Relaxed structures: amorphous SiO2/HfO2 with an oxide layer of 75% Ge and 25% W

Each slab has the added oxide between SiO2 below and HfO2 above. Learned potentials melted, quenched and relaxed it. DFT then relaxed only its middle, for up to 12 steps.

A slab (Ge6Hf24O114Si24W2), relaxed in r2SCAN:
170
Lattice="10.5 0 0 0 10.5 0 0 0 29" pbc="T T F"
O 1.002 2.716 5.036
O 2.104 0.169 5.099
O 2.278 7.878 5.058
O 9.487 4.816 5.153
O 1.642 5.239 5.165
O 3.65 2.209 5.301
O 10.461 9.365 5.361
Si 0.465 4.179 5.578
Si 1.547 9.244 5.64
Si 2.14 1.703 5.651
O 4.192 6.049 5.743
O 9.032 7.354 5.744
O 7.857 9.764 5.707
O 6.905 5.936 5.801
Si 2.596 6.413 5.763
O 5.622 3.816 5.9
Si 8.516 5.862 6.014
O 6.033 1.217 6.073
Si 4.952 2.414 6.249
Si 9.152 8.893 6.172
Si 5.515 5.344 6.416
Si 6.982 0.121 6.775
O 0.287 3.91 7.168
O 1.738 9.137 7.243
O 2.01 1.713 7.287
O 2.138 6.531 7.318
O 8.753 5.523 7.578
O 6.092 9.52 7.605
O 8.085 0.843 7.759
O 4.447 2.524 7.799
O 9.304 9.105 7.808
O 5.449 5.414 8.052
Si 2.284 7.912 8.14
O 3.814 0.083 8.167
Si 3.244 1.565 8.329
Si 9.769 4.477 8.269
O 3.886 8.082 8.389
Si 4.805 9.402 8.576
Si 8.973 10.38 8.773
O 8.885 3.336 8.999
O 0.126 5.274 9.354
O 1.422 7.798 9.475
O 10.322 0.337 9.62
Si 5.375 5.127 9.677
O 2.744 2.062 9.759
O 7.94 10.157 10.01
O 5.363 9.433 10.072
O 4.122 4.201 10.184
O 6.803 4.512 10.172
Si 8.125 3.605 10.414
O 5.128 6.499 10.516
Si 2.948 3.283 10.818
Si 0.232 4.968 10.93
O 7.624 2.191 10.993
O 1.551 4.046 11.114
Si 1.274 7.723 11.075
Si 0.122 0.057 11.236
Si 7.849 0.625 11.317
O 9.294 4.29 11.361
O 0.391 8.991 11.518
O 0.504 6.402 11.614
Si 5.277 9.776 11.64
O 3.913 0.101 11.735
O 2.758 7.791 11.68
O 1.367 0.877 11.834
Ge 4.317 7.063 11.953
O 9.28 0.477 12.069
O 6.569 0.12 12.158
O 3.322 2.567 12.231
Si 2.847 1.028 12.493
O 5.274 8.412 12.509
O 4.088 5.978 13.265
O 2.899 0.55 14.014
O 9.661 5.632 14.157
Hf 3.665 5.773 15.153
O 6.562 1.899 15.305
O 2.252 4.406 15.264
Si 2.295 0.446 15.511
O 4.962 4.316 15.535
O 1.227 9.671 15.518
O 1.377 1.796 15.601
O 7.782 4.254 15.66
W 9.078 5.603 15.733
O 7.705 6.905 15.688
O 6.571 9.273 15.659
O 2.309 7.056 15.97
W 7.196 0.384 16.127
Ge 6.299 3.509 16.142
O 8.923 0.327 16.318
Ge 1.391 3.372 16.296
O 4.773 7.157 16.268
O 10.224 4.122 16.434
Ge 1.127 8.175 16.381
O 3.536 0.239 16.517
O 10.152 7.092 16.468
Ge 6.415 7.593 16.647
O 6.547 0.694 17.749
O 6.157 3.282 17.889
O 6.316 6.223 17.962
O 1.028 0.98 18.078
O 1.572 3.396 18.051
O 8.682 5.475 18.103
O 0.723 8.704 18.064
O 5.904 8.701 18.112
O 3.358 8.74 18.314
O 8.629 8.916 18.289
Hf 4.395 10.47 18.349
O 3.887 1.969 18.439
O 8.936 2.034 18.354
O 3.811 5.09 18.39
Hf 9.817 0.169 18.5
Hf 9.898 3.868 18.585
O 0.604 5.629 18.603
Hf 4.446 7.061 18.576
Hf 9.757 7.196 18.688
Ge 4.495 3.526 18.938
Hf 1.95 1.812 19.654
Hf 7.307 1.997 19.699
Hf 7.161 5.508 19.692
Hf 2.063 5.152 19.835
Hf 1.916 8.85 19.826
Hf 7.181 9.014 19.798
O 3.043 0.099 19.917
O 8.288 0.246 20.01
O 8.291 3.784 19.981
O 2.911 6.984 19.971
O 5.742 0.108 20.089
O 8.218 7.155 20.065
O 0.452 0.018 20.245
O 3.156 3.494 20.228
O 5.764 3.681 20.193
O 5.645 7.109 20.234
O 0.53 3.531 20.256
O 0.369 7.474 20.309
O 1.633 1.898 21.885
O 6.88 1.894 21.873
O 1.636 5.395 21.892
O 6.883 5.401 21.876
O 1.633 8.89 21.885
O 6.881 8.892 21.88
O 4.353 1.886 22.073
O 9.608 1.896 22.075
O 4.358 5.389 22.082
O 9.61 5.393 22.079
O 4.357 8.887 22.08
O 9.608 8.894 22.073
Hf 0.224 0.143 22.365
Hf 5.471 0.139 22.363
Hf 0.226 3.644 22.374
Hf 5.469 3.638 22.357
Hf 0.227 7.144 22.37
Hf 5.475 7.139 22.367
Hf 2.889 1.885 23.47
Hf 8.136 1.893 23.459
Hf 2.892 5.386 23.475
Hf 8.136 5.393 23.462
Hf 2.889 8.885 23.471
Hf 8.139 8.893 23.462
O 1.597 0.142 23.837
O 6.845 0.149 23.831
O 1.597 3.638 23.849
O 6.844 3.645 23.825
O 1.597 7.145 23.847
O 6.846 7.144 23.841
O 4.04 0.135 23.895
O 9.286 0.143 23.888
O 4.04 3.633 23.892
O 9.284 3.642 23.895
O 4.04 7.135 23.898
O 9.286 7.145 23.889

A slab (Ge6Hf24O114Si24W2), relaxed in r2SCAN:
170
Lattice="10.5 0 0 0 10.5 0 0 0 30" pbc="T T F"
O 3.56 4.599 5.404
O 1.228 3.155 5.607
O 5.62 2.829 5.73
O 6.222 5.467 5.658
O 1.014 5.761 5.757
O 0.452 0.403 6.001
O 6.392 0.08 6.115
Si 5.069 4.354 6.05
Si 2.032 4.522 6.056
O 8.871 6.285 6.072
O 6.923 8.059 6.179
O 0.21 8.219 6.262
Si 7.275 6.494 6.413
Si 0.953 1.858 6.568
Si 10.4 6.647 6.558
Si 6.131 1.59 6.682
Si 10.399 9.663 6.934
Si 7.186 9.444 6.994
O 8.786 9.761 7.104
O 2.431 1.623 7.177
O 7.603 1.926 7.241
O 10.278 2.245 7.622
O 4.848 4.446 7.657
O 2.263 4.556 7.668
O 5.017 1.381 7.835
O 8.531 4.134 7.997
O 7.056 6.276 8.005
Si 8.781 2.547 8.129
O 0.083 6.417 8.168
Si 3.51 1.493 8.369
O 0.661 9.747 8.38
O 6.623 9.384 8.529
Si 3.548 4.322 8.626
Si 7.683 5.137 8.935
O 3.064 0.186 9.179
O 3.448 2.837 9.274
O 8.846 2.028 9.647
Si 1.605 10.117 9.647
Si 10.319 6.067 9.742
O 3.729 5.442 9.787
O 6.483 4.577 9.923
O 8.745 5.741 9.956
O 0.742 4.77 10.091
Si 6.143 9.456 10.06
O 5.619 0.473 10.333
O 4.871 8.43 10.315
O 0.729 0.747 10.396
O 2.163 8.901 10.572
Si 9.87 1.53 10.83
Ge 5.18 5.412 10.767
O 10.481 7.167 10.933
O 7.265 9.157 11.22
Si 3.605 8.762 11.341
O 10.385 2.822 11.643
Si 0.871 4.097 11.584
O 8.964 0.54 11.673
Si 5.094 0.768 11.856
O 2.391 3.699 11.898
O 4.473 2.215 11.984
O 3.954 10.142 12.128
O 4.834 4.76 12.313
O 3.577 7.548 12.4
Si 7.759 10.242 12.384
Si 0.014 6.794 12.542
O 0.388 5.212 12.626
Si 3.799 3.504 12.658
O 6.422 0.601 12.756
O 1.138 7.735 13.17
O 9.199 6.931 13.474
Si 2.619 7.437 13.752
O 8.36 9.778 13.801
O 8.798 1.821 14.053
O 3.658 3.377 14.241
O 6.265 3.103 14.318
O 2.67 5.945 14.326
O 8.782 4.644 14.61
O 0.341 9.948 14.736
Ge 7.981 3.163 14.785
O 2.959 8.524 14.864
Si 8.979 6.244 14.954
W 9.362 0.303 15.121
O 7.623 6.849 15.586
Hf 3.263 4.674 15.668
Ge 5.728 2.239 15.778
O 5.285 0.617 15.923
O 2.315 1.077 15.872
O 10.3 6.436 15.888
O 10.219 1.67 16.139
O 4.78 6.014 16.139
Hf 1.966 9.69 16.14
O 7.464 2.486 16.402
O 1.78 3.733 16.478
O 8.545 10.032 16.491
O 4.73 3.396 16.746
Ge 1.303 2.111 16.865
W 6.254 6.617 16.941
O 6.046 8.457 16.863
O 7.155 5.059 17.366
O 9.902 4.237 17.553
Ge 0.102 5.834 17.569
O 0.485 9.771 17.557
O 3.151 9.605 17.713
Hf 5.126 10.045 17.7
O 1.773 6.084 18.095
Hf 8.182 3.515 18.244
O 6.861 0.422 18.44
O 1.666 1.676 18.547
Ge 4.721 3.063 18.527
O 4.443 1.34 18.558
O 9.597 6.83 18.571
Hf 8.721 10.153 18.569
O 5.734 6.703 18.687
O 9.232 1.649 18.765
O 6.296 2.983 19.249
Hf 1.436 10.059 19.3
O 3.486 3.913 19.375
O 7.777 8.653 19.593
O 2.338 8.442 19.864
O 10.142 9.403 19.95
O 5.298 9.518 19.859
Hf 2.409 6.565 20.038
O 8.63 3.949 20.063
Hf 5.987 0.986 20.261
Hf 9.38 7.515 20.409
Hf 6.019 7.675 20.444
Hf 2.402 2.5 20.468
Hf 9.704 2.46 20.598
O 0.851 3.613 20.646
O 0.969 0.989 20.881
O 4.274 6.549 20.914
O 7.856 1.083 20.992
O 4.133 1.35 21.041
O 0.663 6.478 20.954
O 7.681 6.577 21.019
O 2.493 2.415 22.625
O 5.996 2.418 22.622
O 9.487 2.421 22.626
O 2.509 7.664 22.618
O 6.003 7.667 22.618
O 9.495 7.669 22.625
O 2.501 5.137 22.818
O 6.002 5.139 22.82
O 9.501 5.143 22.828
O 2.498 10.389 22.814
O 6.002 10.392 22.813
O 9.5 10.391 22.816
Hf 0.749 1.005 23.107
Hf 4.25 1.006 23.103
Hf 7.75 1.01 23.105
Hf 0.754 6.252 23.108
Hf 4.253 6.255 23.104
Hf 7.75 6.258 23.11
Hf 2.499 3.668 24.21
Hf 5.998 3.669 24.21
Hf 9.497 3.67 24.215
Hf 2.504 8.917 24.203
Hf 6.002 8.92 24.202
Hf 9.501 8.921 24.208
O 0.743 2.373 24.581
O 4.248 2.375 24.577
O 7.742 2.376 24.583
O 0.753 4.815 24.64
O 4.247 4.818 24.636
O 7.748 4.819 24.64
O 0.758 7.623 24.575
O 4.257 7.625 24.576
O 7.747 7.628 24.582
O 0.751 10.064 24.633
O 4.251 10.068 24.628
O 7.753 10.07 24.63

A slab (Ge6Hf24O114Si24W2), relaxed in r2SCAN:
170
Lattice="10.5 0 0 0 10.5 0 0 0 29" pbc="T T F"
O 8.038 7.598 5.01
O 9.515 9.741 5.032
O 1.297 8.131 5.095
O 1.614 5.299 5.213
O 1.598 0.231 5.26
O 8.597 4.931 5.395
O 2.584 2.646 5.509
O 6.602 9.758 5.489
Si 8.099 9.102 5.64
Si 0.568 9.525 5.593
Si 1.216 6.733 5.936
O 4.185 0.449 5.971
O 0.085 3.268 6.007
Si 1.607 3.85 6.017
Si 8.619 6.443 5.974
Si 2.69 1.112 6.092
O 10.165 6.702 6.375
Si 9.147 3.828 6.471
O 7.977 2.748 6.637
Si 5.559 10.349 6.628
O 0.426 9.484 7.219
O 7.773 6.522 7.346
O 2.138 6.81 7.271
O 8.351 9.051 7.251
O 6.371 1.012 7.376
O 2.039 4.202 7.536
O 2.243 1.185 7.662
O 9.152 0.88 7.837
Si 7.746 1.691 7.832
O 5.19 9.317 7.86
O 9.245 4.48 7.979
Si 9.56 9.828 8.007
Si 2.451 5.575 8.284
Si 8.066 5.465 8.527
O 4.051 5.562 8.529
O 6.657 4.666 8.606
Si 2.831 0.564 9.025
O 4.409 0.672 9.244
O 7.7 2.226 9.373
Si 5.159 4.769 9.42
Si 5.407 9.875 9.385
O 9.805 9.43 9.52
O 2.284 9.648 9.623
O 1.718 6.029 9.678
O 8.505 6.392 9.745
O 6.838 10.426 9.857
O 4.152 3.461 9.978
O 2.375 1.329 10.472
O 1.427 3.715 10.472
O 5.034 8.843 10.545
Si 7.453 1.229 10.65
O 5.559 5.588 10.702
Si 2.829 2.961 10.819
Si 1.205 5.267 11.026
Si 9.652 9.686 11.1
Si 2.142 10.089 11.204
Si 8.88 6.679 11.287
O 8.756 0.516 11.359
O 10.244 5.804 11.475
O 6.483 2.012 11.654
O 9.14 8.258 11.659
O 0.646 10 11.72
O 7.58 6.268 12.122
Si 5.963 6.001 12.229
Si 4.763 8.754 12.168
O 3.271 9.539 12.183
O 2.905 2.855 12.404
O 2.157 5.312 12.354
O 4.846 7.177 12.461
Ge 6.475 3.046 13.123
O 5.748 4.65 13.084
O 8.205 3.233 13.23
O 5.835 9.469 13.172
Si 2.108 3.977 13.356
O 0.525 3.687 13.507
O 5.404 2.173 14.13
Ge 9.47 3.779 14.337
O 6.647 7.229 14.294
O 9.179 5.487 14.647
O 3.012 3.889 14.665
W 6.878 9.112 14.802
O 7.913 0.141 14.944
O 3.27 0.88 15.014
O 3.26 7.616 15.147
Ge 3.998 2.489 15.172
Ge 7.904 6.481 15.364
O 9.628 2.497 15.487
O 8.392 8.211 15.561
O 5.807 9.284 16.137
Ge 8.417 1.422 16.2
O 1.399 5.875 16.38
Ge 2.423 0.442 16.519
O 7.013 2.331 16.469
O 7.127 5.646 16.601
W 2.959 6.739 16.587
O 1.365 9.559 16.563
O 4.247 5.488 16.745
O 1.552 1.921 16.774
O 4.377 2.783 16.804
O 9.264 0.847 17.62
O 3.706 0.118 17.8
O 4.302 7.664 17.958
Hf 5.761 2.294 18.115
O 9.625 4.085 18.097
O 9.764 7.434 18.127
Hf 5.809 5.954 18.154
O 1.867 7.434 18.18
O 6.866 7.724 18.236
O 6.631 0.453 18.271
O 1.698 4.086 18.332
Hf 0.435 2.411 18.365
Hf 0.501 9.1 18.361
O 6.529 4.074 18.492
Hf 0.361 5.706 18.489
Hf 5.551 9.279 18.498
O 1.123 0.493 18.82
O 4.124 2.285 19.486
O 4.194 5.657 19.572
O 9.383 9.413 19.649
Hf 2.898 0.556 19.715
Hf 8.199 0.588 19.678
Hf 8.234 4.032 19.695
Hf 8.316 7.56 19.69
O 9.395 2.246 19.843
Hf 3.024 3.999 19.777
Hf 3.132 7.501 19.794
O 9.419 5.759 19.972
O 4.197 9.323 19.985
O 6.895 2.242 20.145
O 6.914 5.921 20.09
O 1.667 9.038 20.123
O 1.679 2.372 20.206
O 1.663 5.842 20.189
O 6.885 9.291 20.189
O 2.809 0.537 21.822
O 8.06 0.537 21.826
O 2.807 4.037 21.824
O 8.059 4.036 21.828
O 2.809 7.537 21.821
O 8.061 7.535 21.826
O 0.281 0.537 22.015
O 5.531 0.537 22.019
O 0.279 4.037 22.019
O 5.529 4.035 22.018
O 0.28 7.537 22.018
O 5.533 7.536 22.017
Hf 1.395 2.288 22.305
Hf 6.647 2.287 22.311
Hf 1.395 5.788 22.305
Hf 6.646 5.785 22.309
Hf 1.397 9.287 22.303
Hf 6.647 9.286 22.308
Hf 4.059 0.535 23.408
Hf 9.312 0.535 23.409
Hf 4.058 4.034 23.409
Hf 9.309 4.036 23.412
Hf 4.06 7.535 23.405
Hf 9.31 7.536 23.411
O 2.764 2.288 23.78
O 5.206 2.286 23.835
O 8.016 2.288 23.786
O 10.457 2.285 23.832
O 2.763 5.791 23.779
O 5.204 5.784 23.831
O 8.014 5.788 23.785
O 10.457 5.787 23.833
O 2.765 9.29 23.778
O 5.206 9.285 23.831
O 8.015 9.289 23.784
O 10.458 9.287 23.831

A slab (Ge6Hf24O114Si24W2), relaxed in r2SCAN:
170
Lattice="10.5 0 0 0 10.5 0 0 0 30" pbc="T T F"
O 3.55 8.438 5.433
O 6.117 7.909 5.494
O 0.806 8.001 5.627
O 8.722 7.001 5.665
O 2.307 5.9 5.874
O 5.354 0.035 6.092
O 6.654 5.325 6.135
Si 2.321 7.546 6.055
Si 4.986 8.916 6.119
Si 7.18 6.887 6.225
O 6.625 2.439 6.496
Si 10.06 7.42 6.531
Si 6.469 0.862 7.017
O 7.717 10.283 6.96
O 0.992 3.598 7.068
Si 6.401 3.985 7.077
Si 1.484 5.181 7.122
O 0.138 6.085 7.292
O 4.889 4.062 7.647
O 9.618 8.591 7.583
O 7.299 7.582 7.71
O 2.421 7.739 7.669
O 4.834 8.659 7.725
Si 8.091 9.01 7.948
O 7.447 4.266 8.277
O 2.571 5.163 8.348
Si 1.266 2.675 8.402
O 0.709 1.144 8.515
Si 3.432 8.661 8.52
O 2.777 10.134 8.512
O 6.251 1.048 8.641
O 2.889 2.609 8.594
Si 3.678 4.028 8.714
O 7.728 9.502 9.432
Si 1.623 0.225 9.517
O 0.669 3.529 9.606
Si 7.967 4.622 9.767
Si 6.556 0.015 9.936
O 9.008 5.899 9.863
O 3.564 7.853 9.89
O 4.128 4.401 10.21
O 0.593 9.733 10.271
O 5.184 9.734 10.314
O 8.735 3.328 10.421
O 2.349 1.062 10.713
O 6.786 4.98 10.787
Si 10.27 3.434 10.924
Si 4.566 8.416 11.011
Si 9.786 6.19 11.27
O 0.242 7.472 11.317
O 7.037 0.446 11.443
O 5.652 7.322 11.45
Si 0.027 9.053 11.63
O 0.08 4.838 11.661
O 0.291 2.217 11.84
Si 3.678 4.56 11.757
Si 1.91 1.958 11.991
O 8.963 9.295 11.95
O 2.693 3.351 12.08
O 2.937 5.989 12.124
Ge 6.234 5.825 12.189
O 3.567 8.752 12.257
O 8.701 6.326 12.488
O 5.017 4.635 12.647
Si 7.724 10.069 12.659
O 0.837 9.508 12.952
Ge 3.2 7.321 13.187
O 2.183 1.209 13.364
O 6.771 9.006 13.494
O 8.251 0.605 13.768
O 6.537 6.366 13.83
O 8.382 4.102 14.004
Si 1.336 0.059 14.101
Ge 9.228 5.677 14.079
O 0.396 5.472 14.374
O 2.135 7.445 14.52
O 4.533 7.811 14.475
Si 6.239 7.821 14.497
O 0.097 0.711 14.891
O 5.965 2.78 14.919
Si 9.035 0.434 15.199
O 2.339 9.96 15.182
O 8.669 6.717 15.302
W 7.532 3.232 15.401
Ge 3.219 8.567 15.683
O 2.732 4.525 15.907
O 8.826 9.543 15.914
O 8.481 1.755 16.017
Hf 1.337 5.952 16.084
O 6.54 7.879 16.089
O 4.487 9.464 16.604
O 3.666 1.718 16.733
O 7.411 4.36 16.707
Hf 8.745 7.806 16.925
Ge 3.492 3.475 17.035
O 0.2 7.598 17.043
O 2.711 7.58 16.998
O 0.234 4.875 17.247
O 5.008 4.121 17.486
O 6.106 0.455 17.554
W 4.066 0.348 17.974
Hf 5.833 8.37 18.023
O 2.301 10.326 18.252
O 7.874 6.251 18.428
O 2.51 3.285 18.533
O 7.695 8.88 18.453
O 8.865 0.704 18.601
Ge 7.178 1.169 18.685
O 2.376 6.006 18.701
Hf 6.356 4.805 18.751
Hf 1.424 7.954 18.778
O 7.344 2.905 18.884
O 0.026 2.679 18.983
O 5.238 6.71 19.007
Hf 0.841 4.624 19.089
O 4.647 9.467 19.14
O 4.545 1.556 19.257
Hf 0.747 0.872 19.384
O 0.038 6.663 19.521
O 0.071 9.378 19.461
O 4.81 4.424 20.172
Hf 8.72 9.784 20.246
Hf 8.937 2.74 20.301
Hf 3.499 2.902 20.339
Hf 3.612 6.187 20.252
Hf 8.746 6.237 20.306
O 7.266 0.841 20.528
O 9.902 4.481 20.54
O 2.434 7.846 20.547
O 2.143 1.329 20.681
O 7.412 4.68 20.654
O 2.257 4.541 20.784
O 7.853 8.011 20.818
O 9.922 1 20.883
O 3.419 2.789 22.402
O 8.668 2.787 22.4
O 3.42 6.278 22.4
O 8.669 6.283 22.4
O 3.422 9.779 22.396
O 8.675 9.781 22.4
O 0.889 2.782 22.591
O 6.14 2.783 22.594
O 0.89 6.281 22.591
O 6.141 6.281 22.596
O 0.895 9.782 22.598
O 6.146 9.78 22.588
Hf 2.006 1.033 22.881
Hf 7.258 1.033 22.876
Hf 2.01 4.532 22.883
Hf 7.258 4.532 22.883
Hf 2.01 8.03 22.878
Hf 7.261 8.031 22.882
Hf 4.671 2.782 23.987
Hf 9.92 2.782 23.985
Hf 4.672 6.28 23.988
Hf 9.923 6.281 23.985
Hf 4.674 9.779 23.98
Hf 9.922 9.781 23.987
O 0.566 1.033 24.41
O 3.375 1.034 24.352
O 5.816 1.029 24.401
O 8.623 1.035 24.353
O 0.57 4.529 24.408
O 3.376 4.539 24.361
O 5.82 4.528 24.412
O 8.627 4.539 24.358
O 0.571 8.029 24.408
O 3.379 8.032 24.351
O 5.821 8.033 24.409
O 8.629 8.034 24.357

A slab (Ge6Hf24O114Si24W2), relaxed in r2SCAN:
170
Lattice="10.5 0 0 0 10.5 0 0 0 30" pbc="T T F"
O 10.174 3.996 5.452
O 0.719 6.55 5.52
O 10.313 9.225 5.613
O 9.475 1.37 5.843
O 7.575 3.194 5.754
O 2.319 4.42 5.831
O 6.128 1.006 5.93
O 4.923 3.544 6.105
Si 0.816 5 6.085
Si 9.132 2.937 6.161
Si 0.765 8.012 6.224
O 2.261 8.677 6.284
Si 6.217 2.586 6.431
O 4.152 6.164 6.373
Si 10.264 0.127 6.497
O 5.412 8.695 6.507
Si 3.755 4.588 6.604
O 3.888 0.28 6.684
O 1.303 0.606 6.713
Si 5.433 10.312 6.825
Si 2.505 10.096 7.086
Si 4.936 7.294 7.249
O 0.504 5.069 7.683
O 6.242 6.45 7.697
O 9.269 3.171 7.765
O 0.287 7.834 7.768
O 9.679 10.195 7.96
O 6.409 2.52 8.057
O 8.171 8.088 8.118
O 3.454 4.271 8.167
O 6.099 10.469 8.307
Si 9.75 4.507 8.55
Si 9.619 8.668 8.518
O 4.032 7.667 8.554
O 8.523 5.543 8.676
Si 7.463 6.754 8.689
O 2.544 9.824 8.678
Si 6.594 1.3 9.118
Si 3.366 8.763 9.586
O 8.096 0.913 9.749
Si 2.919 4.369 9.705
O 1.987 3.044 9.985
O 9.744 8.366 10.037
O 10.117 4.124 10.08
O 6.794 7.013 10.124
O 1.961 5.648 10.161
O 5.754 1.689 10.419
O 2.37 8.087 10.646
O 4.374 9.575 10.575
O 4.236 4.36 10.658
Si 0.634 3.149 10.899
O 10.336 1.74 11.109
Si 8.938 0.894 11.18
Si 1.67 6.813 11.314
Si 9.476 8.305 11.608
Si 6.688 7.024 11.735
O 9.278 9.923 11.865
Si 6.269 1.682 11.964
O 0.271 7.385 11.972
Si 4.931 4.377 12.133
O 5.976 5.622 12.138
Si 4.816 9.511 12.137
O 7.875 1.617 12.17
O 8.214 7.447 12.174
O 1.135 3.792 12.323
O 5.743 8.207 12.277
O 5.611 0.349 12.602
O 5.8 3.083 12.556
O 2.302 6.203 12.665
O 3.724 4.238 13.216
Si 2.17 4.691 13.235
O 3.58 9.407 13.208
O 6.611 6.499 14.482
O 1.681 4.643 14.758
Ge 3.813 9.517 14.933
O 8.036 1.575 15.333
O 9.458 4.159 15.293
O 5.44 8.963 15.281
O 3.366 0.556 15.613
O 7.94 9.11 15.609
O 2.897 8.263 15.748
W 6.544 7.526 15.82
Ge 0.56 4.432 16.05
Ge 8.261 3.171 16.092
O 0.169 8.197 16.052
O 6.589 3.791 16.303
Ge 7.782 0.221 16.394
O 8.142 6.994 16.755
O 1.026 2.931 16.942
Ge 9.186 8.399 16.935
Ge 1.654 8.555 16.895
O 5.496 6.687 17.001
O 3.997 3.05 17.141
Hf 2.628 1.519 17.177
O 0.666 5.71 17.196
O 6.335 0.205 17.308
O 1.445 10.239 17.438
O 9.156 10.179 17.433
O 8.806 2.817 17.663
W 5.55 3.725 17.846
O 1.797 7.828 18.495
O 3.87 0.771 18.634
O 6.068 2.353 18.745
O 4.301 4.996 18.803
O 6.73 4.963 18.775
O 9.695 8.176 18.756
O 6.879 8.372 18.839
Hf 10.385 3.103 18.9
O 4.348 8.39 18.934
O 9.41 4.934 18.998
Hf 5.573 10.032 19.021
O 1.465 1.653 19.165
Hf 0.412 6.296 19.179
Hf 5.625 6.71 19.159
Hf 0.152 10.284 19.183
O 9.467 1.31 19.378
O 1.4 4.411 19.531
Hf 3.011 1.161 20.435
Hf 3.09 4.882 20.432
Hf 2.932 8.28 20.38
Hf 8.251 8.318 20.406
O 1.756 9.937 20.428
O 7.012 10.357 20.395
Hf 8.057 4.896 20.481
Hf 7.916 1.651 20.614
O 1.82 6.615 20.653
O 7.001 6.659 20.691
O 3.796 3.017 20.838
O 9.528 3.196 20.908
O 6.939 3.276 20.896
O 4.337 6.608 20.857
O 9.553 6.657 20.875
O 9.609 9.808 20.901
O 4.321 10.111 20.903
O 3.129 1.351 22.558
O 8.38 1.353 22.563
O 3.121 4.837 22.561
O 8.371 4.837 22.563
O 3.128 8.341 22.56
O 8.38 8.341 22.561
O 0.404 8.338 22.75
O 0.404 1.343 22.753
O 5.655 1.346 22.756
O 0.397 4.839 22.758
O 5.647 4.845 22.762
O 5.65 8.342 22.757
Hf 4.534 3.094 23.048
Hf 9.78 3.09 23.049
Hf 4.534 6.592 23.049
Hf 9.785 6.588 23.046
Hf 4.539 10.095 23.045
Hf 9.79 10.09 23.043
Hf 1.871 1.342 24.141
Hf 7.122 1.345 24.145
Hf 1.866 4.838 24.145
Hf 7.117 4.843 24.149
Hf 1.87 8.338 24.141
Hf 7.12 8.342 24.143
O 3.157 3.091 24.519
O 8.407 3.094 24.524
O 3.158 6.59 24.516
O 8.41 6.59 24.514
O 3.162 10.094 24.509
O 8.413 10.095 24.51
O 0.716 3.089 24.575
O 5.966 3.094 24.577
O 0.719 6.591 24.573
O 5.969 6.597 24.578
O 0.723 10.088 24.568
O 5.973 10.094 24.571
